Relaxed surfaces of Sr3Si8Ir8KNa (I4mm)

Miller indices refer to the conventional cell with roughly a = 4.1 Å, c = 45.3 Å. A slab's termination, or an adsorbate's site, needn't be the most stable one. Unless it was free, the lattice is the bulk crystal's, which may come from another functional.

A (001) slab (8 Ir, 1 K, 1 Na, 8 Si and 3 Sr atoms), relaxed in r2SCAN+rVV10 with the first 11 atoms held:
21
Lattice="4.1303 0 0 0 4.1303 0 0 0 36.0483" pbc="T T F"
Sr 2.065 2.065 12.67
Si 0 0 14.053
Ir 2.065 0 15.237
Ir 0 2.065 15.237
Si 2.065 2.065 16.514
Sr 0 0 17.83
Ir 2.065 2.065 19.097
Si 2.065 0 20.366
Si 0 2.065 20.366
Ir 0 0 21.63
Sr 2.065 2.065 22.903
Na 0 0 7.754
Si 2.065 2.065 8.874
Ir 2.065 0 10.081
Ir 0 2.065 10.081
Si 0 0 11.284
Si 0 0 24.21
Ir 2.065 0 25.456
Ir 0 2.065 25.456
Si 2.065 2.065 26.63
K 0 0 28.319

A (101) slab (24 Ir, 3 K, 3 Na, 24 Si and 9 Sr atoms), relaxed in r2SCAN+rVV10 with the first 21 atoms held:
63
Lattice="4.1303 0 0 -2.0652 23.0348 0 0 0 27.5343" pbc="T T F"
Na 2.065 12.331 11.894
Ir 0 14.626 12.1
Si 2.065 15.82 12.208
Si 2.065 18.579 12.456
Ir 0 19.758 12.562
Sr 2.065 22.34 12.795
Si 2.065 1.831 13.022
Ir 0 3.09 13.135
Si 0 5.658 13.367
Ir 2.065 6.897 13.478
K 0 9.702 13.731
Si 0 13.229 14.048
Ir 2.065 14.441 14.157
Sr 0 17.016 14.389
Ir 2.065 19.573 14.619
Si 0 20.845 14.734
Ir 2.065 0.382 14.965
Si 0 1.646 15.079
Sr 2.065 4.173 15.306
Ir 0 6.712 15.535
Si 2.065 7.885 15.641
Na 2.065 13.65 7.052
Si 2.065 16.424 7.953
Ir 0 15.364 8.166
Si 2.065 19.117 8.158
Sr 2.065 22.575 8.401
Ir 0 20.07 8.623
Si 2.065 2.218 8.947
Ir 0 3.378 8.998
K 0 9.549 9.023
Si 0 5.838 9.234
Ir 2.065 6.932 9.495
Si 0 13.769 9.856
Ir 2.065 14.892 10.045
Sr 0 17.48 10.223
Ir 2.065 20.002 10.546
Si 0 21.237 10.637
Ir 2.065 0.708 10.831
Si 0 1.996 10.919
Sr 2.065 4.474 11.196
Ir 0 7.028 11.433
Si 2.065 8.199 11.46
Na 2.065 12.054 16.137
Ir 0 14.361 16.197
Si 2.065 15.528 16.277
Si 2.065 18.158 16.549
Ir 0 19.338 16.62
Sr 2.065 21.933 16.909
Si 2.065 1.349 17.216
Ir 0 2.649 17.285
Si 0 5.191 17.409
Ir 2.065 6.417 17.55
Ir 2.065 14.145 18.128
K 0 9.306 18.269
Si 0 13.516 18.618
Ir 2.065 19.342 18.558
Sr 0 16.706 18.83
Si 0 20.44 18.867
Si 0 1.077 19.13
Ir 0 22.937 19.11
Ir 0 6.363 19.435
Sr 2.065 3.705 19.605
Si 2.065 6.824 20.092

A (100) slab (40 Ir, 5 K, 5 Na, 40 Si and 15 Sr atoms), relaxed in r2SCAN+rVV10 with the first 21 atoms held:
105
Lattice="4.1303 0 0 0 45.8841 0 0 0 23.8206" pbc="T T F"
Sr 0 0.046 11.91
Si 2.065 2.582 11.91
Ir 0 3.846 11.91
Si 0 6.424 11.91
Ir 2.065 7.668 11.91
K 0 10.484 11.91
Si 0 14.026 11.91
Ir 2.065 15.243 11.91
Sr 0 17.828 11.91
Ir 2.065 20.395 11.91
Si 0 21.673 11.91
Ir 0 24.255 11.91
Si 2.065 25.524 11.91
Sr 0 28.061 11.91
Ir 2.065 30.61 11.91
Si 0 31.789 11.91
Na 0 35.88 11.91
Ir 2.065 38.185 11.91
Si 0 39.383 11.91
Si 0 42.153 11.91
Ir 2.065 43.337 11.91
Na 0 36.788 6.869
K 0 9.743 7.065
Si 0 14.725 7.405
Sr 0 17.94 7.435
Si 0 31.17 7.413
Sr 0 45.763 7.492
Sr 0 27.993 7.569
Si 0 39.606 7.622
Si 0 42.286 7.585
Ir 0 3.753 7.741
Si 0 21.628 7.736
Ir 0 24.113 7.677
Si 2.065 2.595 7.777
Si 0 6.215 7.767
Si 2.065 25.295 7.774
Ir 2.065 7.319 7.942
Ir 2.065 15.372 7.914
Ir 2.065 38.562 7.921
Ir 2.065 20.524 7.964
Ir 2.065 30.608 8.01
Ir 2.065 43.289 7.955
Na 2.065 13.036 9.618
K 2.065 33.385 9.575
Si 0 25.388 9.713
Ir 2.065 1.269 9.813
Si 0 2.555 9.783
Sr 2.065 5.044 9.849
Ir 0 7.616 9.848
Si 2.065 8.778 9.767
Sr 2.065 22.952 9.831
Ir 2.065 26.699 9.755
Si 2.065 37.133 9.752
Ir 0 38.266 9.834
Sr 2.065 40.852 9.789
Ir 0 15.365 9.87
Si 2.065 16.533 9.905
Si 2.065 19.164 9.861
Ir 0 20.339 9.89
Si 2.065 29.241 9.916
Ir 0 30.485 9.88
Ir 0 43.402 9.872
Si 2.065 44.639 9.851
Si 2.065 16.533 13.915
Ir 0 20.339 13.93
Si 2.065 29.241 13.904
Ir 0 30.485 13.94
Ir 0 43.402 13.948
Ir 2.065 1.269 14.007
Si 0 2.555 14.037
Sr 2.065 5.044 13.971
Ir 0 7.616 13.973
Ir 0 15.365 13.951
Si 2.065 19.164 13.959
Sr 2.065 22.952 13.99
Ir 0 38.266 13.986
Sr 2.065 40.852 14.031
Si 2.065 44.639 13.97
Si 2.065 8.778 14.053
Si 0 25.388 14.108
Ir 2.065 26.699 14.066
Si 2.065 37.133 14.069
Na 2.065 13.036 14.203
K 2.065 33.385 14.246
Ir 2.065 30.608 15.811
Ir 2.065 7.319 15.879
Ir 2.065 15.372 15.907
Ir 2.065 20.524 15.856
Ir 2.065 38.562 15.9
Ir 2.065 43.289 15.865
Si 2.065 2.595 16.043
Si 2.065 25.295 16.047
Ir 0 3.753 16.08
Si 0 6.215 16.053
Si 0 21.628 16.085
Ir 0 24.113 16.144
Si 0 39.606 16.199
Si 0 42.286 16.236
Sr 0 27.993 16.251
Sr 0 45.763 16.329
Si 0 14.725 16.416
Sr 0 17.94 16.386
Si 0 31.17 16.408
K 0 9.743 16.755
Na 0 36.788 16.952

A (118) slab (32 Ir, 4 K, 4 Na, 32 Si and 12 Sr atoms), relaxed in r2SCAN+rVV10 with the first 38 atoms held:
84
Lattice="5.8412 0 0 2.9206 25.7452 0 0 0 25.7181" pbc="T T F"
Si 2.921 15.337 10.997
K 2.921 2.717 11.126
Ir 4.381 25.29 11.149
Ir 7.301 25.29 11.149
Si 2.921 9.35 11.226
Sr 5.841 22.356 11.294
Si 4.381 19.432 11.444
Si 7.301 19.432 11.444
Sr 5.841 16.51 11.594
Ir 4.381 13.536 11.719
Ir 7.301 13.536 11.719
Sr 5.841 10.586 11.856
Si 2.921 23.518 11.886
Ir 1.46 7.619 11.984
Ir 4.381 7.619 11.984
Na 5.841 4.903 12.239
Ir 2.921 17.639 12.169
Si 2.921 11.819 12.483
Si 2.921 5.873 12.733
Si 5.841 25.677 12.985
Ir 5.841 19.896 13.319
Si 5.841 14.012 13.6
K 5.841 1.391 13.728
Si 5.841 8.025 13.829
Ir 4.381 23.964 13.752
Ir 7.301 23.964 13.752
Sr 2.921 21.03 13.897
Si 4.381 18.107 14.047
Si 7.301 18.107 14.047
Sr 2.921 15.184 14.197
Ir 1.46 12.211 14.322
Ir 4.381 12.211 14.322
Sr 2.921 9.261 14.458
Si 5.841 22.193 14.489
Ir 1.46 6.294 14.586
Ir 4.381 6.294 14.586
Na 2.921 3.578 14.842
Ir 5.841 16.313 14.772
K 5.841 3.825 7.514
Si 2.921 2.256 7.777
Sr 2.921 23.734 8.187
Ir 5.841 22.623 8.308
Si 5.841 16.639 8.498
Ir 1.386 0.818 8.656
Ir 4.455 0.818 8.656
Si 5.841 10.814 8.725
Sr 2.921 17.879 8.651
Sr 2.921 12.124 8.825
Si 4.526 20.83 8.934
Si 7.156 20.83 8.934
Ir 4.385 14.986 9.23
Ir 7.298 14.986 9.23
Si 5.841 24.858 9.269
Na 2.921 6.513 9.376
Ir 1.44 9.172 9.488
Ir 4.401 9.172 9.488
Ir 5.841 18.947 9.521
Si 5.841 13.224 9.832
Si 5.841 7.415 10.076
Si 5.841 1.353 10.457
Ir 2.921 21.25 10.605
Si 5.841 10.414 15.024
Si 5.841 4.571 15.376
Si 2.921 24.173 15.621
Ir 2.921 18.531 15.958
Si 2.921 12.58 16.232
Ir 4.389 22.471 16.267
Ir 7.293 22.471 16.267
Si 2.921 6.72 16.479
Si 4.274 16.666 16.571
Si 7.408 16.666 16.571
Ir 1.475 10.744 16.76
Ir 4.366 10.744 16.76
Sr 5.841 19.622 16.82
Si 2.921 20.826 16.977
K 5.841 25.494 16.973
Ir 1.48 4.978 17.1
Ir 4.361 4.978 17.1
Ir 2.921 14.85 17.113
Sr 5.841 13.692 17.229
Sr 5.841 7.781 17.49
Si 2.921 9.116 17.543
Si 2.921 3.427 17.961
Na 5.841 3.675 19.229

A (116) slab (32 Ir, 4 K, 4 Na, 32 Si and 12 Sr atoms), relaxed in r2SCAN+rVV10 with the first 34 atoms held:
84
Lattice="5.8412 0 0 0 24.5582 0 0 0 26.49" pbc="T T F"
Si 0 5.138 11.389
Si 2.921 13.275 11.37
Ir 1.46 17.49 11.417
Ir 4.381 17.49 11.417
Ir 2.921 21.617 11.43
Sr 0 14.571 11.865
K 2.921 6.668 11.973
Ir 1.46 3.517 12.333
Ir 4.381 3.517 12.333
Ir 1.46 11.635 12.307
Ir 4.381 11.635 12.307
Ir 0 23.983 12.334
Si 2.921 15.863 12.359
Sr 2.921 0.615 12.788
Na 0 8.961 12.849
Si 2.921 9.977 13.237
Si 0 18.162 13.237
Si 1.46 22.282 13.247
Si 4.381 22.282 13.247
Si 0 1.833 13.253
Sr 2.921 19.391 13.706
Si 2.921 4.096 14.118
Si 0 12.233 14.099
Ir 1.46 16.448 14.145
Ir 4.381 16.448 14.145
Ir 0 20.575 14.158
Sr 2.921 13.529 14.594
K 0 5.626 14.702
Ir 1.46 10.593 15.035
Ir 4.381 10.593 15.035
Ir 1.46 2.475 15.061
Ir 4.381 2.475 15.061
Si 0 14.821 15.087
Ir 2.921 22.941 15.062
Si 0 20.3 7.957
Sr 2.921 21.675 7.997
K 0 7.283 8.245
Si 2.921 5.748 8.655
Si 0 14.485 8.721
Sr 2.921 15.785 8.696
Ir 1.483 18.717 8.821
Ir 4.358 18.717 8.821
Ir 0 22.552 8.836
Sr 0 1.564 9.372
Si 0 17.024 9.563
Ir 1.387 4.403 9.668
Ir 4.454 4.403 9.668
Ir 1.438 12.931 9.66
Ir 4.403 12.931 9.66
Ir 2.921 0.444 9.787
Na 2.921 10.285 9.815
Si 0 11.242 10.428
Si 2.921 2.796 10.512
Si 1.447 23.346 10.489
Si 4.394 23.346 10.489
Si 2.921 19.279 10.562
Sr 0 20.449 11.003
Sr 0 24.074 15.503
Na 2.921 7.86 15.685
Si 2.921 0.708 15.911
Si 0 8.971 16.016
Si 2.921 16.986 16.02
Si 1.48 21.212 16.019
Si 4.361 21.212 16.019
Ir 1.485 15.229 16.769
Ir 4.357 15.229 16.769
Ir 2.921 19.363 16.809
Si 0 2.885 16.891
Si 2.921 11.219 16.866
Sr 0 18.12 16.912
Ir 1.464 1.225 17.658
Ir 4.377 1.225 17.658
Ir 1.481 9.563 17.687
Ir 4.36 9.563 17.687
Si 2.921 13.681 17.711
Sr 0 12.361 17.806
Ir 0 21.823 17.893
K 2.921 4.293 18.088
Si 1.721 20.416 18.541
Si 4.12 20.416 18.541
Si 0 24.207 18.524
Si 2.921 8.14 18.751
Sr 2.921 23.313 18.948
Na 0 8.485 19.939

A (103) slab (24 Ir, 3 K, 3 Na, 24 Si and 9 Sr atoms), relaxed in r2SCAN+rVV10 with the first 27 atoms held:
63
Lattice="4.1303 0 0 -2.0652 23.7639 0 0 0 28.8078" pbc="T T F"
Sr 2.065 1.174 12.081
Ir 0 16.998 12.076
Si 0 10.311 12.409
Ir 0 3.634 12.746
Ir 2.065 11.485 12.727
Sr 2.065 19.501 12.752
Si 2.065 4.772 13.053
Sr 0 13.981 13.401
Si 0 21.95 13.413
Ir 2.065 23.17 13.743
Na 2.065 8.722 14.119
Ir 2.065 16.46 14.07
Si 0 1.895 14.415
Si 0 17.693 14.403
Ir 2.065 3.096 14.739
Ir 0 10.947 14.72
Si 2.065 12.104 15.033
Ir 0 20.186 15.076
Si 2.065 21.411 15.407
K 0 5.815 15.474
Si 2.065 14.778 15.755
Sr 2.065 0.097 16.069
Ir 0 15.921 16.064
Si 0 9.234 16.397
Ir 0 2.557 16.733
Ir 2.065 10.408 16.714
Sr 2.065 18.424 16.74
Si 2.065 17.696 7.547
Si 0 12.084 8.223
Ir 0 18.093 8.259
Sr 2.065 20.68 8.536
Ir 2.065 12.524 8.904
Sr 0 15.13 9.037
Si 0 23.12 9.51
Ir 0 0.491 9.731
Na 2.065 9.968 10.038
Ir 2.065 17.616 10.121
Si 0 2.871 10.39
Si 0 18.815 10.482
K 0 6.499 10.828
Ir 0 12.121 10.791
Ir 2.065 3.911 10.858
Si 2.065 13.244 11.102
Ir 0 21.271 11.075
Si 2.065 22.542 11.373
Si 2.065 15.863 11.746
Si 2.065 3.647 17.105
Si 0 20.761 17.463
Sr 0 13.002 17.756
Ir 2.065 22.019 17.754
Ir 2.065 15.593 17.948
Na 2.065 7.714 18.227
Si 0 0.718 18.323
Si 0 16.62 18.445
Ir 0 10.039 18.586
Ir 2.065 1.876 18.697
Ir 0 19.015 19.092
Si 2.065 10.42 19.301
Si 2.065 20.162 19.311
K 0 4.485 19.806
Sr 0 22.62 20.263
Ir 0 1.454 20.549
Si 2.065 1.813 21.274

A (103) slab (40 Ir, 5 K, 5 Na, 40 Si and 15 Sr atoms), relaxed in r2SCAN+rVV10 with the first 27 atoms held:
105
Lattice="4.1303 0 0 -2.0652 23.7639 0 0 0 36.7827" pbc="T T F"
Sr 2.065 0.097 16.069
Ir 0 15.921 16.064
Si 0 9.234 16.397
Ir 0 2.557 16.733
Ir 2.065 10.408 16.714
Sr 2.065 18.424 16.74
Si 2.065 3.695 17.04
Sr 0 12.905 17.388
Si 0 20.873 17.401
Ir 2.065 22.093 17.73
Na 2.065 7.645 18.107
Ir 2.065 15.383 18.057
Si 0 0.818 18.402
Si 0 16.616 18.39
Ir 2.065 2.019 18.727
Ir 0 9.87 18.708
Si 2.065 11.027 19.02
Ir 0 19.109 19.064
Si 2.065 20.334 19.395
K 0 4.738 19.461
Si 2.065 13.701 19.742
Ir 0 14.844 20.051
Sr 0 22.784 20.056
Si 0 8.157 20.384
Ir 0 1.481 20.721
Ir 2.065 9.332 20.702
Sr 2.065 17.348 20.727
Si 2.065 17.725 7.536
Si 0 12.164 8.207
Ir 0 18.121 8.249
Sr 2.065 20.695 8.494
Ir 2.065 12.591 8.896
Sr 0 15.187 9.026
Si 0 23.118 9.462
Ir 0 0.47 9.69
Na 2.065 10.04 10.047
Ir 2.065 17.645 10.118
Si 0 2.798 10.391
Si 0 18.832 10.475
K 0 6.378 10.697
Ir 2.065 3.816 10.83
Ir 0 12.229 10.78
Ir 0 21.273 11.034
Si 2.065 13.342 11.095
Si 2.065 22.533 11.35
Si 2.065 15.897 11.743
Sr 2.065 1.105 12.095
Ir 0 17.02 12.087
Si 0 10.47 12.365
Ir 0 3.564 12.76
Ir 2.065 11.594 12.758
Sr 2.065 19.528 12.751
Si 2.065 4.72 12.978
Sr 0 14.03 13.41
Si 0 21.924 13.381
Ir 2.065 23.121 13.737
Na 2.065 8.742 13.967
Ir 2.065 16.476 14.079
Si 0 1.857 14.426
Si 0 17.69 14.404
Ir 2.065 3.076 14.738
Ir 0 10.961 14.726
Si 2.065 12.121 15.059
Ir 0 20.173 15.08
K 0 5.817 15.379
Si 2.065 21.377 15.422
Si 2.065 14.78 15.758
Si 2.065 2.597 21.056
Sr 0 11.826 21.347
Si 0 19.786 21.386
Ir 2.065 20.998 21.709
Ir 2.065 14.292 22.029
Na 2.065 6.598 22.129
Si 0 15.527 22.367
Si 2.065 23.474 22.392
Ir 2.065 0.897 22.737
Ir 0 8.89 22.673
Si 2.065 10.026 23.023
Ir 0 18.008 23.069
Si 2.065 19.207 23.396
K 0 3.571 23.569
Si 2.065 12.566 23.697
Ir 0 13.706 23.954
Sr 0 21.574 24.047
Si 0 7.225 24.339
Ir 0 0.272 24.719
Ir 2.065 8.33 24.661
Sr 2.065 16.188 24.701
Si 2.065 1.367 25.11
Si 0 18.48 25.476
Sr 0 10.87 25.778
Ir 2.065 19.737 25.771
Ir 2.065 13.382 25.879
Na 2.065 5.606 26.189
Si 2.065 22.185 26.303
Si 0 14.37 26.388
Ir 0 7.928 26.552
Ir 0 23.346 26.677
Ir 0 16.725 27.096
Si 2.065 8.252 27.286
Si 2.065 17.869 27.324
K 0 2.221 27.782
Sr 0 20.329 28.26
Ir 2.065 22.954 28.521
Si 0 23.294 29.254

A (118) slab (32 Ir, 4 K, 4 Na, 32 Si and 12 Sr atoms), relaxed in r2SCAN+rVV10 with the first 37 atoms held:
84
Lattice="5.8412 0 0 2.9206 25.7452 0 0 0 25.6368" pbc="T T F"
Ir 1.46 6.171 10.816
Ir 4.381 6.171 10.816
Si 5.841 15.976 10.893
Sr 5.841 3.237 10.96
Si 1.46 0.313 11.11
Si 4.381 0.313 11.11
Sr 2.921 23.136 11.261
Ir 4.381 20.163 11.386
Ir 7.301 20.163 11.386
Sr 2.921 17.213 11.522
Si 2.921 4.399 11.552
Ir 4.381 14.246 11.65
Ir 7.301 14.246 11.65
Ir 5.841 24.265 11.836
Na 2.921 11.529 11.906
Si 5.841 18.445 12.15
Si 5.841 12.499 12.399
Si 5.841 6.558 12.652
Ir 5.841 0.777 12.985
Si 2.921 20.638 13.266
Ir 1.46 4.845 13.418
Ir 4.381 4.845 13.418
K 2.921 8.018 13.395
Si 2.921 14.651 13.495
Sr 2.921 1.912 13.563
Si 4.381 24.733 13.713
Si 7.301 24.733 13.713
Sr 5.841 21.811 13.863
Ir 4.381 18.837 13.988
Ir 7.301 18.837 13.988
Sr 5.841 15.887 14.125
Si 5.841 3.074 14.155
Ir 4.381 12.921 14.253
Ir 7.301 12.921 14.253
Ir 2.921 22.94 14.438
Na 5.841 10.204 14.508
Si 2.921 17.12 14.752
K 2.921 8.801 5.894
Ir 5.841 3.438 7.921
Sr 2.921 4.741 7.941
Si 2.921 23.277 8.176
Ir 1.333 7.347 8.303
Ir 4.508 7.347 8.303
Sr 5.841 24.514 8.328
Si 2.921 17.485 8.388
Sr 5.841 18.77 8.495
Si 1.355 1.714 8.606
Si 4.486 1.714 8.606
Ir 4.386 21.634 8.922
Ir 7.296 21.634 8.922
Si 5.841 5.584 8.977
Na 5.841 13.254 8.98
Ir 4.354 15.837 9.158
Ir 7.328 15.837 9.158
Ir 2.921 25.598 9.174
Si 2.921 19.87 9.499
Si 2.921 14.083 9.747
Si 2.921 7.857 9.895
Ir 2.921 2.139 10.304
K 5.841 9.432 10.367
Si 5.841 22.023 10.707
Si 2.921 11.196 15.045
Si 2.921 5.157 15.275
Ir 5.841 25.169 15.656
Si 5.841 19.211 15.902
Ir 1.461 3.409 16.02
Ir 4.38 3.409 16.02
Si 5.841 13.356 16.145
Si 4.495 23.276 16.23
Si 7.187 23.276 16.23
Sr 5.841 0.43 16.42
K 5.841 6.735 16.391
Ir 4.408 17.388 16.463
Ir 7.274 17.388 16.463
Si 2.921 1.663 16.587
Ir 1.445 11.621 16.769
Ir 4.397 11.621 16.769
Ir 5.841 21.462 16.791
Sr 2.921 20.317 16.916
Sr 2.921 14.426 17.155
Si 5.841 15.74 17.221
Si 5.841 10.087 17.645
Si 5.841 3.653 17.774
Na 2.921 10.308 18.911

A (114) slab (32 Ir, 4 K, 4 Na, 32 Si and 12 Sr atoms), relaxed in r2SCAN+rVV10 with the first 34 atoms held:
84
Lattice="5.8412 0 0 2.9206 23.674 0 0 0 27.8248" pbc="T T F"
Ir 4.381 18.684 11.71
Ir 7.301 18.684 11.71
Ir 2.921 1.566 11.873
Si 2.921 14.492 12.15
Sr 5.841 2.799 12.187
Si 2.921 4.064 12.509
Sr 5.841 15.836 12.492
Si 2.921 17.176 12.833
Si 4.381 23.654 12.976
Si 7.301 23.654 12.976
Si 5.841 6.411 13.106
Ir 4.381 12.97 13.269
Ir 7.301 12.97 13.269
Si 5.841 19.561 13.441
K 2.921 7.998 13.51
Sr 2.921 20.836 13.765
Na 5.841 10.376 14.116
Ir 5.841 22.064 14.078
Ir 1.46 4.909 14.231
Ir 4.381 4.909 14.231
Si 2.921 11.431 14.384
Ir 4.381 17.963 14.541
Ir 7.301 17.963 14.541
Ir 5.841 0.845 14.703
Sr 2.921 2.079 15.017
Si 5.841 13.771 14.98
Si 5.841 3.343 15.339
Sr 2.921 15.115 15.322
Si 5.841 16.456 15.664
Si 4.381 22.934 15.806
Si 7.301 22.934 15.806
Si 2.921 5.691 15.937
Ir 4.381 12.249 16.1
Ir 7.301 12.249 16.1
Sr 2.921 22.435 7.835
Si 5.841 21.018 7.934
Ir 5.841 23.35 8.458
Sr 2.921 3.419 8.749
Ir 1.442 6.09 8.739
Ir 4.399 6.09 8.739
Ir 4.34 19.579 9.001
Ir 7.343 19.579 9.001
Sr 2.921 16.651 9.206
Ir 5.841 2.161 9.279
Si 5.841 15.378 9.385
Si 5.841 4.556 9.694
K 5.841 8.754 9.932
Si 5.841 17.991 9.929
Si 1.58 0.679 10.084
Si 4.261 0.679 10.084
Si 2.921 7.039 10.235
Ir 4.402 13.942 10.493
Ir 7.28 13.942 10.493
Si 2.921 20.392 10.666
Na 2.921 11.317 10.978
Sr 5.841 21.563 10.95
Ir 2.921 22.847 11.202
Ir 1.444 5.558 11.422
Ir 4.397 5.558 11.422
Si 5.841 12.355 11.452
Si 2.921 18.714 16.34
K 5.841 7.298 16.472
Ir 2.921 21.182 16.802
Na 2.921 9.639 17.012
Ir 1.471 4.15 17.081
Ir 4.37 4.15 17.081
Sr 5.841 19.941 17.079
Si 5.841 10.743 17.246
Ir 4.356 17.053 17.287
Ir 7.326 17.053 17.287
Ir 2.921 0.105 17.653
Si 2.921 13.069 17.852
Si 2.921 2.51 17.976
Sr 5.841 1.502 18.137
Si 2.921 15.626 18.406
Si 4.131 22.373 18.418
Si 7.551 22.373 18.418
Sr 5.841 14.31 18.636
Si 5.841 4.8 18.735
Ir 1.483 11.503 18.844
Ir 4.358 11.503 18.844
K 2.921 6.281 19.618
Si 2.921 10.172 20.028
Na 5.841 10.713 21.201

A (110) slab (32 Ir, 4 K, 4 Na, 32 Si and 12 Sr atoms), relaxed in r2SCAN+rVV10 with the first 42 atoms held:
84
Lattice="5.8412 0 0 -2.9206 22.9421 0 0 0 28.7026" pbc="T T F"
Sr 2.921 0.046 12.161
Ir 0 1.313 12.161
Ir 2.921 3.846 12.161
Sr 0 5.119 12.161
Si 2.921 6.424 12.161
Si 0 8.847 12.161
K 2.921 10.484 12.161
Na 0 12.938 12.161
Si 2.921 14.026 12.161
Si 0 16.441 12.161
Sr 2.921 17.828 12.161
Si 0 19.211 12.161
Si 2.921 21.673 12.161
Si 1.46 2.582 13.621
Si 4.381 2.582 13.621
Ir 1.46 7.668 13.621
Ir 4.381 7.668 13.621
Ir -1.46 15.243 13.621
Ir 1.46 15.243 13.621
Ir -1.46 20.395 13.621
Ir 1.46 20.395 13.621
Sr 0 0.046 15.081
Ir 2.921 1.313 15.081
Ir 0 3.846 15.081
Sr 2.921 5.119 15.081
Si 0 6.424 15.081
Si 2.921 8.847 15.081
K 0 10.484 15.081
Na 2.921 12.938 15.081
Si 0 14.026 15.081
Si 2.921 16.441 15.081
Sr 0 17.828 15.081
Si 2.921 19.211 15.081
Si 0 21.673 15.081
Si 1.46 2.582 16.542
Si 4.381 2.582 16.542
Ir 1.46 7.668 16.542
Ir 4.381 7.668 16.542
Ir -1.46 15.243 16.542
Ir 1.46 15.243 16.542
Ir -1.46 20.395 16.542
Ir 1.46 20.395 16.542
Ir -1.424 20.323 7.99
Ir 1.424 20.323 7.99
Si 1.715 2.81 8.053
Si 4.126 2.81 8.053
Sr 0 0.008 8.745
Sr 2.921 5.689 8.695
Sr 0 17.717 8.906
Ir 0 3.908 9.162
Ir 2.921 1.203 9.286
Si 2.921 19.119 9.263
Si 0 21.661 9.252
Si 0 6.393 9.416
Si 2.921 16.453 9.358
Si 1.453 2.606 10.676
Si 4.388 2.606 10.676
Ir -1.468 20.382 10.736
Ir 1.468 20.382 10.736
Ir 1.455 7.568 10.783
Ir 4.386 7.568 10.783
Ir -1.475 15.357 10.788
Ir 1.475 15.357 10.788
Ir 0 1.228 17.823
Ir 2.921 3.894 17.8
Si 2.921 21.784 17.798
Si 0 19.159 17.907
Si 2.921 6.345 17.975
Si 0 8.9 18.001
Si 2.921 14.056 18.021
Si 0 16.49 18.018
Na 0 12.909 18.091
Sr 2.921 0.084 18.218
K 2.921 10.447 18.255
Sr 2.921 17.903 18.443
Sr 0 4.761 18.575
Ir 1.367 7.525 19.337
Ir 4.474 7.525 19.337
Ir -1.444 15.224 19.368
Ir 1.444 15.224 19.368
Si 2.921 8.264 20.836
Si 0 14.259 20.859
K 0 9.921 21.491
Na 2.921 14.98 21.849

A (112) slab (32 Ir, 4 K, 4 Na, 32 Si and 12 Sr atoms), relaxed in r2SCAN+rVV10 with the first 32 atoms held:
84
Lattice="5.8412 0 0 0 23.1272 0 0 0 26.8472" pbc="T T F"
Si 0 20.761 11.338
Sr 2.921 22.067 11.504
Ir 0 0.196 11.664
Ir 2.921 2.709 11.984
Ir 1.46 14.199 11.974
Ir 4.381 14.199 11.974
Sr 0 3.972 12.145
Si 2.921 5.266 12.309
Si 0 7.669 12.615
Ir 1.46 19.31 12.625
Ir 4.381 19.31 12.625
K 2.921 9.294 12.822
Na 0 11.728 13.132
Si 1.46 1.271 13.273
Si 4.381 1.271 13.273
Si 2.921 12.808 13.269
Si 0 15.203 13.574
Sr 2.921 16.579 13.75
Ir 1.46 6.316 13.915
Ir 4.381 6.316 13.915
Si 0 17.951 13.924
Si 2.921 20.393 14.235
Sr 0 21.698 14.401
Ir 2.921 22.955 14.561
Ir 0 2.34 14.881
Ir 1.46 13.83 14.872
Ir 4.381 13.83 14.872
Sr 2.921 3.603 15.042
Si 0 4.897 15.207
Si 2.921 7.3 15.513
Ir 1.46 18.941 15.522
Ir 4.381 18.941 15.522
Sr 2.921 17.418 7.701
Si 0 16.137 7.929
Si 0 18.624 8.223
Ir 1.449 6.817 8.322
Ir 4.393 6.817 8.322
Sr 0 22.483 8.394
Si 2.921 21.19 8.63
Sr 2.921 4.162 8.71
Ir 2.921 0.409 8.848
Ir 1.467 14.825 9.143
Ir 4.374 14.825 9.143
K 0 9.61 9.188
Ir 0 2.992 9.323
Si 0 5.422 9.462
Si 2.921 7.952 9.693
Ir 1.461 19.687 9.723
Ir 4.38 19.687 9.723
Na 2.921 12.276 9.911
Si 1.54 1.592 10.347
Si 4.301 1.592 10.347
Si 0 13.363 10.261
Si 2.921 15.671 10.72
Sr 0 16.943 10.938
Ir 1.446 6.62 11.05
Ir 4.395 6.62 11.05
Si 2.921 18.303 11.014
K 0 8.968 15.859
Na 2.921 11.314 16.059
Si 1.479 0.938 16.211
Si 4.362 0.938 16.211
Si 0 12.438 16.168
Si 2.921 14.817 16.522
Ir 1.468 5.921 16.836
Ir 4.373 5.921 16.836
Si 2.921 17.512 16.812
Sr 0 16.107 17.199
Si 0 20.01 17.156
Ir 0 22.474 17.379
Ir 1.484 13.361 17.676
Ir 4.357 13.361 17.676
Sr 2.921 21.246 17.741
Ir 2.921 1.994 17.941
Si 2.921 4.413 17.935
Sr 0 3.422 18.195
Ir 1.464 18.575 18.249
Ir 4.377 18.575 18.249
Si 0 6.765 18.401
Si 1.208 0.692 18.875
Si 4.633 0.692 18.875
Si 2.921 12.18 19.005
K 2.921 8.359 19.103
Na 0 13.153 20.15
